Relaxed surfaces of Rb2ZrO3 (Cmcm)

Miller indices refer to the conventional cell with roughly a = 5.7 Å, b = 14.7 Å, c = 5.7 Å. A slab's termination, or an adsorbate's site, needn't be the most stable one. Unless it was free, the lattice is the bulk crystal's, which may come from another functional.

A (010) slab (12 O, 8 Rb and 4 Zr atoms), relaxed in r2SCAN:
24
Lattice="5.8835 0 0 0 5.8857 0 0 0 27.8524" pbc="T T F"
O 0 4.414 7.967
Rb 0 1.471 8.215
Rb 2.942 4.414 8.245
Zr 0 4.414 9.857
O 1.469 0.007 10.258
O 4.414 0.007 10.258
O 1.469 2.935 10.258
O 4.414 2.935 10.258
Zr 2.942 1.471 10.673
Rb 0 1.471 12.227
Rb 2.942 4.414 12.404
O 2.942 1.471 12.577
O 2.942 4.414 15.276
Rb 2.942 1.471 15.448
Rb 0 4.414 15.626
Zr 2.942 4.414 17.18
O 1.469 2.95 17.594
O 4.414 2.95 17.594
O 1.469 5.878 17.594
O 4.414 5.878 17.594
Zr 0 1.471 17.995
Rb 2.942 1.471 19.607
Rb 0 4.414 19.638
O 0 1.471 19.885
